Relaxed structures: P4/nmm LiOH(001) on F-43m BeS(110)

4 cells of LiOH(001) on 3 of BeS(110), with [110] along [001]; the film is strained by +4.1% and −1.8% in the plane and −0.7% along its normal. The learned potential PET-MAD placed the film on the substrate, for up to three pairs of terminations. DFT then relaxed up to 6 Å on each side of the interface, with the rest of the substrate held and the rest of the film rigid, and the same atoms of each slab alone.

The interface (33 Be, 40 H, 40 Li, 40 O and 33 S atoms), relaxed in r2SCAN+rVV10:
186
Lattice="0 4.8647 0 -10.3196 0 0 0 0 53.76" pbc="T T F"
S -8.602 3.59 7.305
S -5.162 3.59 7.305
S -1.722 3.59 7.305
Be -6.882 4.526 7.796
Be -3.442 4.526 7.796
Be -0.002 4.526 7.796
S -10.318 1.22 9.112
S -6.878 1.22 9.112
S -3.438 1.22 9.112
Be -8.598 2.434 9.055
Be -5.158 2.434 9.055
Be -1.718 2.434 9.055
S -8.599 3.641 10.81
S -5.159 3.641 10.81
S -1.72 3.641 10.81
Be -6.879 4.861 10.841
Be -3.439 4.861 10.841
Be 0.001 4.861 10.841
S -6.88 1.216 12.534
S -3.44 1.216 12.534
S 0 1.216 12.534
Be -8.6 2.432 12.534
Be -5.16 2.432 12.534
Be -1.72 2.432 12.534
Be -6.88 0 14.254
Be -3.44 0 14.254
Be 0 0 14.254
S -8.6 3.648 14.254
S -5.16 3.648 14.254
S -1.72 3.648 14.254
S -6.88 1.216 15.974
S -3.44 1.216 15.974
S 0 1.216 15.974
Be -8.6 2.432 15.974
Be -5.16 2.432 15.974
Be -1.72 2.432 15.974
Be -6.88 0 17.694
Be -3.44 0 17.694
Be 0 0 17.694
S -8.6 3.648 17.694
S -5.16 3.648 17.694
S -1.72 3.648 17.694
S -6.88 1.216 19.414
S -3.44 1.216 19.414
S 0 1.216 19.414
Be -8.6 2.432 19.414
Be -5.16 2.432 19.414
Be -1.72 2.432 19.414
S -8.602 3.64 21.131
S -5.158 3.64 21.132
S -1.72 3.64 21.138
Be -6.88 4.857 21.113
Be -3.438 4.862 21.117
Be -0.003 4.862 21.117
S -6.88 1.221 22.84
S -0.004 1.224 22.85
S -3.438 1.224 22.85
Be -8.601 2.432 22.887
Be -5.16 2.434 22.889
Be -1.721 2.447 22.912
Be -6.881 4.571 24.201
Be -3.441 4.57 24.212
Be -0.001 4.569 24.212
S -8.595 3.596 24.618
S -5.167 3.597 24.621
S -1.721 3.612 24.657
H -1.675 2.128 26.79
H -6.825 2.153 26.752
H -9.372 3.984 26.83
H -4.301 3.978 26.828
O -6.832 1.91 27.681
O -1.672 1.897 27.722
O -9.429 4.272 27.743
O -4.238 4.271 27.738
Li -8.127 0.661 28.438
Li -5.539 0.659 28.438
Li -2.957 0.651 28.458
Li -0.389 0.652 28.462
Li -8.124 3.09 28.628
Li -5.542 3.089 28.631
Li -2.957 3.082 28.635
Li -0.388 3.083 28.636
O -9.404 1.835 29.368
O -4.26 1.833 29.366
O -6.833 4.346 29.351
O -1.674 4.334 29.382
H -9.398 1.662 30.313
H -4.265 1.661 30.312
H -6.835 4.507 30.299
H -1.676 4.493 30.33
H -6.831 1.94 30.842
H -1.67 1.944 30.843
H -9.416 4.21 30.843
H -4.246 4.212 30.843
O -6.83 1.865 31.8
O -1.67 1.865 31.8
O -9.41 4.297 31.8
O -4.25 4.297 31.8
Li -8.121 0.648 32.629
Li -5.541 0.649 32.628
Li -2.961 0.648 32.629
Li -0.382 0.649 32.628
Li -8.121 3.081 32.628
Li -5.541 3.08 32.629
Li -2.961 3.081 32.628
Li -0.381 3.08 32.629
O -9.41 1.865 33.456
O -4.251 1.865 33.456
O -6.83 4.298 33.456
O -1.671 4.298 33.456
H -9.411 1.867 34.42
H -4.251 1.867 34.42
H -6.831 4.299 34.42
H -1.671 4.299 34.42
H -6.829 1.866 34.893
H -1.669 1.866 34.893
H -9.409 4.299 34.893
H -4.249 4.299 34.893
O -6.83 1.865 35.857
O -1.67 1.865 35.857
O -9.41 4.297 35.857
O -4.25 4.297 35.857
Li -8.121 0.648 36.685
Li -5.541 0.649 36.684
Li -2.961 0.648 36.685
Li -0.382 0.649 36.684
Li -8.121 3.081 36.684
Li -5.541 3.08 36.685
Li -2.961 3.081 36.684
Li -0.381 3.08 36.685
O -9.41 1.865 37.512
O -4.251 1.865 37.512
O -6.83 4.298 37.512
O -1.671 4.298 37.512
H -9.411 1.867 38.476
H -4.251 1.867 38.476
H -6.831 4.299 38.476
H -1.671 4.299 38.476
H -6.829 1.866 38.949
H -1.669 1.866 38.949
H -9.409 4.299 38.949
H -4.249 4.299 38.949
O -6.83 1.865 39.913
O -1.67 1.865 39.913
O -9.41 4.297 39.913
O -4.25 4.297 39.913
Li -8.121 0.648 40.742
Li -5.541 0.649 40.741
Li -2.961 0.648 40.742
Li -0.382 0.649 40.741
Li -8.121 3.081 40.741
Li -5.541 3.08 40.742
Li -2.961 3.081 40.741
Li -0.381 3.08 40.742
O -9.41 1.865 41.569
O -4.251 1.865 41.569
O -6.83 4.298 41.569
O -1.671 4.298 41.569
H -9.416 1.866 42.528
H -4.256 1.866 42.528
H -6.836 4.298 42.528
H -1.676 4.298 42.528
H -6.845 1.84 42.981
H -1.686 1.84 42.981
H -9.425 4.272 42.981
H -4.266 4.272 42.981
O -6.837 1.844 43.941
O -1.677 1.844 43.941
O -9.416 4.277 43.941
O -4.257 4.277 43.941
Li -8.131 0.628 44.768
Li -5.548 0.629 44.768
Li -2.971 0.628 44.768
Li -0.388 0.629 44.768
Li -8.128 3.061 44.768
Li -5.551 3.061 44.768
Li -2.968 3.061 44.768
Li -0.391 3.061 44.768
O -9.419 1.844 45.594
O -4.259 1.844 45.594
O -6.839 4.276 45.594
O -1.679 4.276 45.594
H -9.42 1.841 46.551
H -4.26 1.841 46.551
H -6.84 4.274 46.551
H -1.68 4.274 46.551

The strained slab of P4/nmm LiOH(001) alone (40 H, 40 Li and 40 O atoms), relaxed in r2SCAN+rVV10:
120
Lattice="0 4.8647 0 -10.3196 0 0 0 0 33.6" pbc="T T F"
H -6.825 1.857 6.931
H -1.666 1.857 6.931
H -9.405 4.289 6.931
H -4.246 4.289 6.931
O -6.824 1.86 7.888
O -1.664 1.86 7.888
O -9.403 4.293 7.888
O -4.244 4.293 7.888
Li -8.114 0.645 8.713
Li -5.534 0.645 8.712
Li -2.955 0.645 8.713
Li -0.374 0.645 8.712
Li -8.114 3.078 8.712
Li -5.535 3.077 8.713
Li -2.954 3.078 8.712
Li -0.375 3.077 8.713
O -9.402 1.861 9.538
O -4.243 1.861 9.538
O -6.823 4.293 9.538
O -1.663 4.293 9.538
H -9.411 1.857 10.498
H -4.251 1.857 10.498
H -6.831 4.289 10.498
H -1.671 4.289 10.498
H -6.83 1.864 10.959
H -1.67 1.864 10.959
H -9.41 4.297 10.959
H -4.25 4.297 10.959
O -6.825 1.865 11.918
O -1.665 1.865 11.918
O -9.405 4.297 11.918
O -4.245 4.297 11.918
Li -8.116 0.648 12.747
Li -5.536 0.648 12.746
Li -2.956 0.648 12.747
Li -0.376 0.648 12.746
Li -8.116 3.081 12.746
Li -5.536 3.08 12.747
Li -2.956 3.081 12.746
Li -0.376 3.08 12.747
O -9.405 1.865 13.574
O -4.245 1.865 13.574
O -6.825 4.297 13.574
O -1.665 4.297 13.574
H -9.406 1.866 14.538
H -4.246 1.866 14.538
H -6.826 4.299 14.538
H -1.666 4.299 14.538
H -6.824 1.866 15.011
H -1.664 1.866 15.011
H -9.404 4.298 15.011
H -4.244 4.298 15.011
O -6.825 1.865 15.975
O -1.665 1.865 15.975
O -9.405 4.297 15.975
O -4.245 4.297 15.975
Li -8.116 0.648 16.803
Li -5.536 0.648 16.802
Li -2.956 0.648 16.803
Li -0.376 0.648 16.802
Li -8.116 3.081 16.802
Li -5.536 3.08 16.803
Li -2.956 3.081 16.802
Li -0.376 3.08 16.803
O -9.405 1.865 17.63
O -4.245 1.865 17.63
O -6.825 4.297 17.63
O -1.665 4.297 17.63
H -9.406 1.866 18.594
H -4.246 1.866 18.594
H -6.826 4.299 18.594
H -1.666 4.299 18.594
H -6.824 1.866 19.067
H -1.664 1.866 19.067
H -9.404 4.298 19.067
H -4.244 4.298 19.067
O -6.825 1.865 20.032
O -1.665 1.865 20.032
O -9.405 4.297 20.032
O -4.245 4.297 20.032
Li -8.116 0.648 20.86
Li -5.536 0.648 20.859
Li -2.956 0.648 20.86
Li -0.376 0.648 20.859
Li -8.116 3.081 20.859
Li -5.536 3.08 20.86
Li -2.956 3.081 20.859
Li -0.376 3.08 20.86
O -9.405 1.865 21.687
O -4.245 1.865 21.687
O -6.825 4.297 21.687
O -1.665 4.297 21.687
H -9.411 1.865 22.646
H -4.251 1.865 22.646
H -6.831 4.298 22.646
H -1.671 4.298 22.646
H -6.84 1.839 23.099
H -1.68 1.839 23.099
H -9.42 4.272 23.099
H -4.26 4.272 23.099
O -6.831 1.844 24.059
O -1.671 1.844 24.059
O -9.411 4.276 24.059
O -4.251 4.276 24.059
Li -8.126 0.628 24.886
Li -5.543 0.628 24.886
Li -2.966 0.628 24.886
Li -0.383 0.628 24.886
Li -8.123 3.061 24.886
Li -5.546 3.06 24.886
Li -2.963 3.061 24.886
Li -0.386 3.06 24.886
O -9.414 1.843 25.712
O -4.254 1.843 25.712
O -6.834 4.276 25.712
O -1.674 4.276 25.712
H -9.415 1.841 26.669
H -4.255 1.841 26.669
H -6.835 4.273 26.669
H -1.675 4.273 26.669
